Relaxed structures from a DFT study of S substituting for Si at the (211) twin boundary in C11b MoSi2

They can include metastable forms and reference structures, such as a clean host or a free molecule. Learned potentials proposed many of the starting structures, and made any amorphous part.

A periodic cell (Mo54SSi107), relaxed in r2SCAN with the first 27 atoms held:
162
Lattice="9.3072 3.9741 0 -2.8638 7.9482 0 0 0 25.7905" pbc="T T T"
Si 2.416 1.408 0
Mo 4.375 2.888 0
Si -0.39 4.099 0
Si 6.769 4.099 0
Si 4.564 5.382 0
Mo -0.637 6.862 0
Mo 6.523 6.862 0
Si 1.757 8.073 0
Si 6.712 9.357 0
Si 1.405 5.664 1.226
Si 8.564 5.664 1.226
Si 3.553 9.638 1.226
Mo 1.447 3.079 1.564
Mo 3.594 7.053 1.564
Mo 5.742 11.027 1.564
Si 3.587 4.451 1.991
Si -1.425 8.425 1.991
Si 5.735 8.425 1.991
Si 3.587 4.451 23.8
Si -1.425 8.425 23.8
Si 5.735 8.425 23.8
Mo 1.447 3.079 24.226
Mo 3.594 7.053 24.226
Mo 5.742 11.027 24.226
Si 1.405 5.664 24.564
Si 8.564 5.664 24.564
Si 3.553 9.638 24.564
Si 3.615 1.92 2.444
Si -1.397 5.895 2.444
Si 5.763 5.895 2.443
Mo 5.721 3.322 2.946
Mo 0.71 7.296 2.947
Mo 7.869 7.296 2.947
Si 0.694 4.714 3.423
Si 7.853 4.714 3.424
Si 2.842 8.688 3.424
Si 0.726 2.187 3.846
Si 2.874 6.161 3.847
Si 5.022 10.134 3.847
Mo 2.867 3.582 4.332
Mo -2.143 7.556 4.335
Mo 5.014 7.556 4.332
Si 5.011 4.992 4.825
Si -0.002 8.966 4.83
Si 7.157 8.966 4.83
Si 5.023 2.453 5.254
Si 0.013 6.427 5.253
Si 7.17 6.428 5.254
Mo 0.007 3.849 5.756
Mo 7.167 3.848 5.754
Mo 2.154 7.821 5.758
Si 0.003 1.268 6.214
Si 2.152 5.246 6.215
Si 4.298 9.216 6.217
Si 2.157 2.713 6.679
Si 4.303 6.683 6.683
Si 6.45 10.659 6.684
Mo 4.301 4.107 7.142
Mo 6.444 8.079 7.148
Mo -0.709 8.081 7.154
Si -0.718 5.502 7.645
Si 6.441 5.497 7.645
Si 1.431 9.469 7.65
Si -0.711 2.961 8.068
Si 6.455 2.958 8.071
Si 1.442 6.936 8.081
Mo 1.443 4.372 8.568
Mo 8.598 4.368 8.572
Mo 3.581 8.341 8.576
Si 1.423 1.798 9.023
Si 3.58 5.762 9.061
Si 5.726 9.738 9.051
Si 3.627 3.241 9.442
Si -1.397 7.214 9.485
Si 5.764 7.205 9.48
Mo -1.416 4.634 9.943
Mo 5.747 4.622 9.953
Mo 0.715 8.648 9.979
Si 0.698 6.037 10.461
Si 7.848 6.024 10.46
Si 2.858 10.001 10.457
Si 0.655 3.508 10.865
Si 7.884 3.488 10.909
Si 2.873 7.463 10.911
Mo 0.719 0.908 11.327
Mo 2.854 4.835 11.339
Mo 5.02 8.829 11.331
Si 5.038 6.239 11.68
Si -2.112 6.262 11.675
S 2.813 2.266 11.778
Si -0.268 2.568 12.903
Mo -0.08 5.047 12.902
Mo 7.097 5.049 12.898
Si 1.886 6.53 12.881
Si 6.841 7.807 12.903
Mo 2.115 9.018 12.898
Si 4.051 10.496 12.896
Si 4.765 3.868 13.015
Si -0.337 7.721 13.053
Si 2.852 2.293 14.033
Si -2.149 6.236 14.131
Si 5.029 6.262 14.118
Mo 0.673 0.876 14.474
Mo 2.837 4.868 14.463
Mo 5.005 8.826 14.466
Si 0.709 3.483 14.895
Si 7.866 3.478 14.898
Si 2.854 7.466 14.878
Si 0.684 6.022 15.338
Si 7.834 6.02 15.346
Si 2.822 9.991 15.317
Mo -1.423 4.616 15.846
Mo 5.726 4.612 15.819
Mo 0.705 8.595 15.816
Si 3.591 3.219 16.304
Si -1.417 7.199 16.322
Si 5.749 7.198 16.32
Si 1.42 1.781 16.741
Si 3.566 5.755 16.74
Si 5.716 9.727 16.746
Mo 1.428 4.36 17.228
Mo 8.58 4.36 17.232
Mo 3.575 8.335 17.223
Si -0.714 2.95 17.724
Si 6.441 2.949 17.717
Si 1.429 6.935 17.708
Si -0.726 5.49 18.149
Si 6.431 5.487 18.15
Si 1.419 9.463 18.14
Mo 4.29 4.096 18.638
Mo -0.723 8.072 18.644
Mo 6.436 8.07 18.646
Si 2.145 2.703 19.107
Si 4.291 6.677 19.106
Si 6.44 10.65 19.111
Si -0.006 1.261 19.577
Si 2.141 5.237 19.572
Si 4.289 9.21 19.574
Mo -0.002 3.841 20.04
Mo 7.156 3.84 20.039
Mo 2.146 7.815 20.036
Si 5.015 2.447 20.535
Si 0.005 6.422 20.536
Si 7.163 6.421 20.537
Si 5.002 4.986 20.959
Si -0.009 8.961 20.96
Si 7.151 8.96 20.962
Mo 2.862 3.577 21.458
Mo -2.149 7.551 21.46
Mo 5.009 7.551 21.459
Si 0.722 2.183 21.944
Si 2.869 6.157 21.943
Si 5.017 10.13 21.944
Si 0.691 4.712 22.366
Si 7.849 4.711 22.366
Si 2.838 8.685 22.365
Mo 5.716 3.319 22.845
Mo 0.706 7.293 22.845
Mo 7.865 7.293 22.845
Si 3.612 1.918 23.344
Si -1.399 5.893 23.344
Si 5.76 5.892 23.343

A periodic cell (Mo54SSi107), relaxed in r2SCAN with the first 27 atoms held:
162
Lattice="9.3072 3.9741 0 -2.8638 7.9482 0 0 0 25.7905" pbc="T T T"
Si 2.416 1.408 0
Mo 4.375 2.888 0
Si -0.39 4.099 0
Si 6.769 4.099 0
Si 4.564 5.382 0
Mo -0.637 6.862 0
Mo 6.523 6.862 0
Si 1.757 8.073 0
Si 6.712 9.357 0
Si 1.405 5.664 1.226
Si 8.564 5.664 1.226
Si 3.553 9.638 1.226
Mo 1.447 3.079 1.564
Mo 3.594 7.053 1.564
Mo 5.742 11.027 1.564
Si 3.587 4.451 1.991
Si -1.425 8.425 1.991
Si 5.735 8.425 1.991
Si 3.587 4.451 23.8
Si -1.425 8.425 23.8
Si 5.735 8.425 23.8
Mo 1.447 3.079 24.226
Mo 3.594 7.053 24.226
Mo 5.742 11.027 24.226
Si 1.405 5.664 24.564
Si 8.564 5.664 24.564
Si 3.553 9.638 24.564
Si 3.614 1.918 2.441
Si -1.398 5.893 2.442
Si 5.762 5.893 2.441
Mo 5.719 3.32 2.944
Mo 0.707 7.294 2.945
Mo 7.867 7.294 2.946
Si 0.692 4.712 3.421
Si 7.851 4.712 3.421
Si 2.84 8.686 3.419
Si 0.724 2.184 3.844
Si 2.872 6.157 3.843
Si 5.02 10.132 3.842
Mo 2.865 3.578 4.33
Mo -2.147 7.553 4.331
Mo 5.013 7.552 4.329
Si 5.007 4.987 4.824
Si -0.006 8.961 4.826
Si 7.154 8.963 4.826
Si 5.02 2.449 5.248
Si 0.007 6.423 5.25
Si 7.168 6.423 5.25
Mo 7.161 3.843 5.748
Mo 2.15 7.816 5.747
Mo 0.004 3.844 5.753
Si -0.002 1.264 6.213
Si 2.148 5.237 6.208
Si 4.297 9.212 6.205
Si 2.151 2.703 6.675
Si 4.3 6.679 6.673
Si 6.445 10.654 6.678
Mo 4.294 4.098 7.145
Mo -0.717 8.075 7.148
Mo 6.443 8.074 7.144
Si -0.727 5.494 7.642
Si 6.437 5.492 7.639
Si 1.427 9.465 7.637
Si -0.712 2.957 8.068
Si 6.452 2.953 8.062
Si 1.442 6.929 8.055
Mo 3.583 8.339 8.548
Mo 1.442 4.364 8.565
Mo 8.588 4.365 8.559
Si 1.423 1.787 9.044
Si 3.585 5.752 9.035
Si 5.72 9.734 9.046
Si 3.61 3.212 9.469
Si -1.423 7.212 9.482
Si 5.752 7.203 9.471
Mo -1.428 4.63 9.957
Mo 5.732 4.615 9.952
Mo 0.733 8.589 9.957
Si 0.667 6.022 10.393
Si 7.839 6.027 10.443
Si 2.838 9.995 10.445
Si 2.868 7.466 10.841
Si 0.718 3.498 10.897
Si 7.873 3.486 10.905
Mo 0.674 0.912 11.319
Mo 4.987 8.821 11.322
Mo 2.844 4.881 11.352
Si 2.88 2.266 11.695
Si 5.054 6.249 11.682
Si -2.134 6.273 11.702
Si -0.279 2.599 12.895
Si 4.725 3.825 12.896
Mo 7.095 5.039 12.895
Mo 0.032 5.113 12.894
S 1.993 6.435 12.895
Si 6.832 7.816 12.898
Si -0.378 7.853 12.896
Mo 2.088 8.977 12.895
Si 4.026 10.488 12.895
Si 2.879 2.267 14.097
Si 5.052 6.249 14.11
Si -2.135 6.274 14.088
Mo 2.843 4.881 14.438
Mo 0.673 0.913 14.471
Mo 4.985 8.821 14.468
Si 0.717 3.498 14.893
Si 7.872 3.486 14.886
Si 2.866 7.466 14.95
Si 7.837 6.027 15.347
Si 2.836 9.995 15.346
Si 0.665 6.022 15.396
Mo -1.43 4.63 15.833
Mo 5.73 4.615 15.839
Mo 0.731 8.589 15.833
Si 3.608 3.212 16.322
Si -1.425 7.212 16.309
Si 5.75 7.203 16.32
Si 1.422 1.787 16.746
Si 5.718 9.734 16.745
Si 3.583 5.751 16.756
Mo 1.44 4.364 17.225
Mo 8.586 4.365 17.231
Mo 3.581 8.339 17.243
Si -0.713 2.957 17.723
Si 6.451 2.953 17.729
Si 1.44 6.929 17.735
Si -0.728 5.494 18.148
Si 6.435 5.492 18.151
Si 1.425 9.464 18.153
Mo 4.292 4.098 18.645
Mo -0.718 8.075 18.643
Mo 6.441 8.074 18.646
Si 2.149 2.703 19.116
Si 4.299 6.679 19.118
Si 6.443 10.654 19.113
Si -0.003 1.264 19.578
Si 2.147 5.237 19.583
Si 4.295 9.212 19.585
Mo 0.003 3.844 20.037
Mo 7.16 3.843 20.042
Mo 2.149 7.816 20.043
Si 5.019 2.449 20.542
Si 0.006 6.423 20.541
Si 7.167 6.424 20.54
Si 5.006 4.987 20.966
Si -0.007 8.962 20.965
Si 7.153 8.963 20.964
Mo 2.864 3.578 21.461
Mo -2.147 7.553 21.459
Mo 5.012 7.552 21.462
Si 0.723 2.183 21.946
Si 2.871 6.157 21.948
Si 5.019 10.132 21.948
Si 0.691 4.712 22.369
Si 7.851 4.712 22.369
Si 2.839 8.686 22.37
Mo 5.718 3.32 22.847
Mo 0.707 7.294 22.846
Mo 7.867 7.294 22.845
Si 3.614 1.918 23.349
Si -1.398 5.893 23.348
Si 5.762 5.893 23.349

A periodic cell (Mo54SSi107), relaxed in r2SCAN with the first 27 atoms held:
162
Lattice="9.3072 3.9741 0 -2.8638 7.9482 0 0 0 25.7905" pbc="T T T"
Si 2.416 1.408 0
Mo 4.375 2.888 0
Si -0.39 4.099 0
Si 6.769 4.099 0
Si 4.564 5.382 0
Mo -0.637 6.862 0
Mo 6.523 6.862 0
Si 1.757 8.073 0
Si 6.712 9.357 0
Si 1.405 5.664 1.226
Si 8.564 5.664 1.226
Si 3.553 9.638 1.226
Mo 1.447 3.079 1.564
Mo 3.594 7.053 1.564
Mo 5.742 11.027 1.564
Si 3.587 4.451 1.991
Si -1.425 8.425 1.991
Si 5.735 8.425 1.991
Si 3.587 4.451 23.8
Si -1.425 8.425 23.8
Si 5.735 8.425 23.8
Mo 1.447 3.079 24.226
Mo 3.594 7.053 24.226
Mo 5.742 11.027 24.226
Si 1.405 5.664 24.564
Si 8.564 5.664 24.564
Si 3.553 9.638 24.564
Si 3.614 1.919 2.444
Si -1.398 5.893 2.445
Si 5.763 5.893 2.443
Mo 5.72 3.321 2.943
Mo 0.707 7.294 2.943
Mo 7.868 7.294 2.944
Si 0.692 4.712 3.423
Si 7.853 4.713 3.423
Si 2.84 8.686 3.422
Si 0.724 2.184 3.846
Si 2.872 6.158 3.845
Si 5.021 10.132 3.845
Mo 2.865 3.578 4.328
Mo -2.147 7.552 4.329
Mo 5.014 7.553 4.329
Si 5.008 4.989 4.825
Si -0.006 8.962 4.828
Si 7.155 8.963 4.829
Si 5.021 2.449 5.249
Si 0.008 6.423 5.253
Si 7.169 6.424 5.253
Mo 2.151 7.817 5.746
Mo 0.003 3.843 5.751
Mo 7.164 3.843 5.751
Si -0.002 1.264 6.218
Si 2.147 5.238 6.211
Si 4.295 9.212 6.213
Si 2.15 2.704 6.678
Si 4.298 6.679 6.677
Si 6.447 10.653 6.681
Mo 4.296 4.101 7.136
Mo -0.722 8.072 7.143
Mo 6.444 8.075 7.145
Si -0.725 5.493 7.648
Si 6.437 5.495 7.639
Si 1.426 9.468 7.635
Si -0.709 2.957 8.072
Si 6.451 2.954 8.064
Si 1.438 6.926 8.062
Mo 1.431 4.364 8.56
Mo 8.594 4.368 8.574
Mo 3.581 8.336 8.557
Si 1.425 1.787 9.047
Si 3.577 5.757 9.039
Si 5.717 9.733 9.05
Si 3.608 3.225 9.459
Si -1.404 7.198 9.487
Si 5.747 7.203 9.472
Mo 5.741 4.622 9.943
Mo 0.732 8.608 9.918
Mo -1.429 4.627 9.964
Si 0.701 6.019 10.449
Si 2.825 9.995 10.438
Si 7.836 6.026 10.452
Si 0.715 3.49 10.907
Si 7.856 3.489 10.909
Si 2.83 7.454 10.891
Mo 0.709 0.873 11.337
Mo 2.868 4.847 11.314
Mo 4.966 8.823 11.325
Si 2.889 2.3 11.666
Si -2.222 6.221 11.685
Si 5.028 6.246 11.666
Si -0.294 2.578 12.895
Si 4.675 3.832 12.896
Mo 7.063 5.046 12.895
Mo -0.077 5.064 12.895
Si 1.94 6.49 12.895
S -0.487 7.774 12.896
Si 6.805 7.81 12.896
Mo 2.032 8.99 12.895
Si 3.982 10.492 12.895
Si 2.888 2.3 14.124
Si -2.224 6.222 14.106
Si 5.027 6.246 14.124
Mo 0.708 0.873 14.453
Mo 2.866 4.847 14.476
Mo 4.964 8.823 14.465
Si 0.714 3.49 14.883
Si 7.855 3.489 14.881
Si 2.829 7.454 14.899
Si 0.7 6.019 15.342
Si 7.835 6.026 15.338
Si 2.823 9.995 15.352
Mo -1.43 4.627 15.826
Mo 5.739 4.622 15.847
Mo 0.73 8.608 15.872
Si 3.606 3.225 16.331
Si -1.405 7.198 16.304
Si 5.746 7.203 16.319
Si 1.424 1.787 16.743
Si 5.715 9.734 16.741
Si 3.576 5.757 16.751
Mo 1.43 4.364 17.23
Mo 8.592 4.368 17.217
Mo 3.58 8.336 17.233
Si -0.71 2.956 17.718
Si 6.45 2.954 17.726
Si 1.437 6.926 17.729
Si -0.726 5.493 18.143
Si 6.436 5.494 18.151
Si 1.425 9.468 18.156
Mo -0.723 8.072 18.648
Mo 6.443 8.075 18.645
Mo 4.295 4.101 18.654
Si 2.149 2.704 19.113
Si 4.297 6.679 19.113
Si 6.446 10.653 19.109
Si -0.002 1.264 19.573
Si 2.146 5.237 19.579
Si 4.295 9.212 19.577
Mo 0.002 3.843 20.039
Mo 7.163 3.843 20.039
Mo 2.15 7.817 20.044
Si 5.02 2.449 20.541
Si 0.007 6.423 20.537
Si 7.168 6.424 20.537
Si 5.007 4.989 20.965
Si -0.006 8.962 20.962
Si 7.154 8.963 20.961
Mo 2.865 3.578 21.462
Mo -2.148 7.552 21.461
Mo 5.014 7.553 21.462
Si 0.724 2.184 21.944
Si 2.871 6.158 21.946
Si 5.02 10.132 21.945
Si 0.692 4.712 22.367
Si 7.852 4.713 22.367
Si 2.84 8.686 22.368
Mo 5.72 3.321 22.847
Mo 0.707 7.294 22.847
Mo 7.867 7.295 22.846
Si 3.614 1.919 23.346
Si -1.398 5.893 23.345
Si 5.762 5.893 23.347

A periodic cell (Mo54SSi107), relaxed in r2SCAN with the first 27 atoms held:
162
Lattice="9.3072 3.9741 0 -2.8638 7.9482 0 0 0 25.7905" pbc="T T T"
Si 2.416 1.408 0
Mo 4.375 2.888 0
Si -0.39 4.099 0
Si 6.769 4.099 0
Si 4.564 5.382 0
Mo -0.637 6.862 0
Mo 6.523 6.862 0
Si 1.757 8.073 0
Si 6.712 9.357 0
Si 1.405 5.664 1.226
Si 8.564 5.664 1.226
Si 3.553 9.638 1.226
Mo 1.447 3.079 1.564
Mo 3.594 7.053 1.564
Mo 5.742 11.027 1.564
Si 3.587 4.451 1.991
Si -1.425 8.425 1.991
Si 5.735 8.425 1.991
Si 3.587 4.451 23.8
Si -1.425 8.425 23.8
Si 5.735 8.425 23.8
Mo 1.447 3.079 24.226
Mo 3.594 7.053 24.226
Mo 5.742 11.027 24.226
Si 1.405 5.664 24.564
Si 8.564 5.664 24.564
Si 3.553 9.638 24.564
Si 3.614 1.919 2.439
Si -1.399 5.893 2.44
Si 5.761 5.893 2.441
Mo 5.717 3.32 2.948
Mo 0.706 7.293 2.947
Mo 7.866 7.293 2.95
Si 0.69 4.71 3.419
Si 7.849 4.711 3.422
Si 2.839 8.687 3.416
Si 0.722 2.182 3.841
Si 2.871 6.158 3.842
Si 5.017 10.132 3.843
Mo 2.861 3.577 4.335
Mo -2.148 7.552 4.336
Mo 5.011 7.553 4.335
Si 5.004 4.987 4.827
Si -0.006 8.961 4.823
Si 7.151 8.96 4.826
Si 5.019 2.448 5.25
Si 0.008 6.422 5.244
Si 7.165 6.423 5.252
Mo 2.151 7.819 5.746
Mo 0.005 3.841 5.758
Mo 7.157 3.843 5.757
Si -0.006 1.264 6.212
Si 2.147 5.232 6.21
Si 4.293 9.213 6.214
Si 2.152 2.698 6.672
Si 4.298 6.68 6.675
Si 6.439 10.654 6.677
Mo 4.284 4.096 7.152
Mo -0.718 8.07 7.152
Mo 6.44 8.073 7.156
Si -0.734 5.494 7.616
Si 6.428 5.492 7.644
Si 1.423 9.464 7.652
Si 1.459 6.937 8.011
Si -0.713 2.951 8.07
Si 6.447 2.953 8.073
Mo 1.423 4.389 8.59
Mo 8.584 4.368 8.564
Mo 3.582 8.334 8.569
Si 1.434 1.775 9.046
Si 3.597 5.764 9.036
Si 5.722 9.727 9.051
Si 3.604 3.213 9.485
Si -1.482 7.217 9.453
Si 5.758 7.2 9.49
Mo -1.382 4.645 9.943
Mo 5.727 4.619 9.96
Mo 0.728 8.565 9.955
S 0.697 5.963 10.433
Si 7.839 6.018 10.46
Si 2.829 9.993 10.459
Si 0.72 3.394 10.925
Si 7.868 3.487 10.911
Si 2.923 7.48 10.934
Mo 0.704 0.871 11.338
Mo 2.804 4.879 11.292
Mo 5.012 8.835 11.332
Si 2.899 2.253 11.69
Si -2.141 6.245 11.708
Si 5.03 6.248 11.699
Si -0.281 2.562 12.911
Si 4.685 3.843 12.896
Mo -0.066 5.07 12.854
Mo 7.086 5.051 12.896
Si 1.904 6.553 12.939
Mo 2.085 9.027 12.887
Si 4.032 10.512 12.907
Si -0.328 7.818 12.963
Si 6.825 7.813 12.953
Si 2.866 2.289 14.105
Si -2.144 6.267 14.117
Si 5.019 6.257 14.116
Mo 0.685 0.893 14.472
Mo 2.849 4.86 14.46
Mo 4.986 8.842 14.476
Si 0.709 3.498 14.888
Si 7.862 3.494 14.899
Si 2.865 7.471 14.909
Si 0.672 6.025 15.338
Si 7.832 6.027 15.348
Si 2.824 10.003 15.346
Mo -1.43 4.625 15.829
Mo 5.729 4.627 15.842
Mo 0.716 8.597 15.825
Si 3.599 3.23 16.316
Si -1.417 7.206 16.321
Si 5.744 7.205 16.323
Si 1.419 1.789 16.745
Si 3.568 5.76 16.747
Si 5.715 9.737 16.75
Mo 1.427 4.368 17.224
Mo 8.586 4.367 17.232
Mo 3.573 8.342 17.233
Si -0.716 2.958 17.724
Si 6.444 2.958 17.727
Si 1.431 6.932 17.722
Si -0.728 5.495 18.148
Si 1.419 9.468 18.149
Si 6.432 5.495 18.151
Mo 4.288 4.102 18.645
Mo -0.721 8.077 18.644
Mo 6.438 8.077 18.646
Si 2.145 2.708 19.111
Si 4.293 6.681 19.113
Si 6.441 10.656 19.113
Si -0.005 1.267 19.578
Si 2.142 5.24 19.577
Si 4.291 9.214 19.58
Mo -0.001 3.845 20.039
Mo 7.158 3.845 20.041
Mo 2.146 7.819 20.04
Si 5.016 2.451 20.539
Si 0.005 6.425 20.539
Si 7.165 6.425 20.54
Si 5.003 4.989 20.963
Si -0.009 8.964 20.963
Si 7.151 8.964 20.964
Mo 2.862 3.58 21.46
Mo -2.149 7.554 21.46
Mo 5.01 7.554 21.46
Si 0.722 2.185 21.946
Si 2.869 6.159 21.946
Si 5.017 10.133 21.946
Si 0.69 4.713 22.368
Si 7.849 4.713 22.368
Si 2.838 8.687 22.368
Mo 5.717 3.321 22.846
Mo 0.705 7.295 22.846
Mo 7.865 7.295 22.846
Si 3.612 1.919 23.346
Si -1.399 5.894 23.346
Si 5.76 5.893 23.346

A periodic cell (Mo54SSi107), relaxed in r2SCAN with the first 27 atoms held:
162
Lattice="9.3072 3.9741 0 -2.8638 7.9482 0 0 0 25.7905" pbc="T T T"
Si 2.416 1.408 0
Mo 4.375 2.888 0
Si -0.39 4.099 0
Si 6.769 4.099 0
Si 4.564 5.382 0
Mo -0.637 6.862 0
Mo 6.523 6.862 0
Si 1.757 8.073 0
Si 6.712 9.357 0
Si 1.405 5.664 1.226
Si 8.564 5.664 1.226
Si 3.553 9.638 1.226
Mo 1.447 3.079 1.564
Mo 3.594 7.053 1.564
Mo 5.742 11.027 1.564
Si 3.587 4.451 1.991
Si -1.425 8.425 1.991
Si 5.735 8.425 1.991
Si 3.587 4.451 23.8
Si -1.425 8.425 23.8
Si 5.735 8.425 23.8
Mo 1.447 3.079 24.226
Mo 3.594 7.053 24.226
Mo 5.742 11.027 24.226
Si 1.405 5.664 24.564
Si 8.564 5.664 24.564
Si 3.553 9.638 24.564
Si 3.615 1.918 2.439
Si -1.396 5.892 2.437
Si 5.762 5.893 2.439
Mo 7.867 7.293 2.95
Mo 5.719 3.32 2.952
Mo 0.706 7.294 2.951
Si 0.692 4.711 3.419
Si 7.851 4.711 3.421
Si 2.84 8.686 3.419
Si 0.726 2.181 3.838
Si 2.872 6.158 3.842
Si 5.019 10.132 3.841
Mo 2.864 3.578 4.335
Mo -2.145 7.554 4.338
Mo 5.012 7.554 4.337
Si 5.006 4.988 4.825
Si -0.004 8.962 4.827
Si 7.155 8.96 4.822
Si 0.011 6.427 5.248
Si 7.169 6.422 5.249
Si 5.021 2.45 5.251
Mo 0.006 3.838 5.752
Mo 7.165 3.848 5.762
Mo 2.147 7.82 5.754
Si 0.001 1.263 6.213
Si 2.154 5.239 6.209
Si 4.292 9.212 6.211
Si 2.157 2.708 6.672
Si 4.301 6.68 6.682
Si 6.439 10.65 6.664
Mo 4.298 4.099 7.151
Mo -0.727 8.065 7.181
Mo 6.446 8.079 7.152
Si -0.699 5.467 7.589
Si 6.439 5.497 7.642
Si 1.428 9.464 7.649
Si -0.716 2.963 8.076
Si 6.45 2.961 8.071
Si 1.458 6.927 8.059
Mo 8.64 4.349 8.585
Mo 1.439 4.382 8.567
Mo 3.578 8.338 8.57
Si 1.433 1.879 9.032
Si 5.665 9.709 9.03
Si 3.589 5.761 9.054
Si 3.626 3.234 9.491
Si 5.774 7.209 9.488
S -1.41 7.261 9.504
Mo 5.759 4.631 9.937
Mo -1.409 4.661 9.934
Mo 0.694 8.575 9.938
Si 0.753 6.007 10.487
Si 7.85 6.05 10.463
Si 2.834 9.997 10.466
Si 0.711 3.502 10.911
Si 7.856 3.489 10.916
Si 2.87 7.462 10.912
Mo 0.706 0.87 11.295
Mo 2.878 4.855 11.334
Mo 5.007 8.835 11.325
Si 2.897 2.274 11.696
Si 5.049 6.25 11.687
Si -2.158 6.234 11.763
Si -0.267 2.565 12.891
Mo -0.069 5.056 12.881
Mo 7.089 5.052 12.89
Si 1.891 6.53 12.902
Si -0.322 7.816 12.944
Si 6.831 7.806 12.95
Mo 2.077 9.021 12.887
Si 4.028 10.505 12.901
Si 4.694 3.837 12.954
Si 2.863 2.286 14.108
Si -2.159 6.264 14.128
Si 5.01 6.256 14.116
Mo 0.68 0.893 14.457
Mo 2.834 4.863 14.47
Mo 4.973 8.834 14.471
Si 0.699 3.491 14.891
Si 7.856 3.491 14.896
Si 2.845 7.463 14.899
Si 0.669 6.023 15.339
Si 7.827 6.025 15.343
Si 2.815 9.997 15.343
Mo -1.439 4.622 15.829
Mo 5.722 4.621 15.831
Mo 0.708 8.597 15.831
Si 3.588 3.227 16.319
Si -1.422 7.206 16.321
Si 5.736 7.202 16.321
Si 1.412 1.786 16.743
Si 3.56 5.758 16.747
Si 5.706 9.732 16.747
Mo 1.418 4.365 17.228
Mo 8.579 4.365 17.227
Mo 3.566 8.338 17.23
Si -0.722 2.955 17.724
Si 6.437 2.954 17.725
Si 1.425 6.929 17.724
Si -0.734 5.492 18.148
Si 6.426 5.492 18.15
Si 1.414 9.466 18.149
Mo 4.284 4.1 18.645
Mo -0.728 8.074 18.644
Mo 6.432 8.074 18.644
Si 2.14 2.705 19.111
Si 4.288 6.679 19.112
Si 6.436 10.654 19.112
Si -0.01 1.264 19.578
Si 2.138 5.238 19.578
Si 4.285 9.212 19.578
Mo -0.006 3.843 20.039
Mo 7.154 3.843 20.039
Mo 2.142 7.817 20.04
Si 5.012 2.449 20.539
Si 0.001 6.424 20.539
Si 7.16 6.423 20.539
Si 5 4.988 20.963
Si -0.012 8.962 20.963
Si 7.147 8.962 20.963
Mo 2.859 3.579 21.459
Mo -2.153 7.553 21.459
Mo 5.007 7.553 21.459
Si 0.719 2.184 21.946
Si 2.867 6.158 21.946
Si 5.015 10.132 21.946
Si 0.688 4.712 22.368
Si 7.847 4.712 22.368
Si 2.836 8.686 22.368
Mo 5.715 3.319 22.846
Mo 0.703 7.294 22.846
Mo 7.863 7.294 22.846
Si 3.61 1.919 23.345
Si -1.401 5.893 23.345
Si 5.758 5.893 23.345
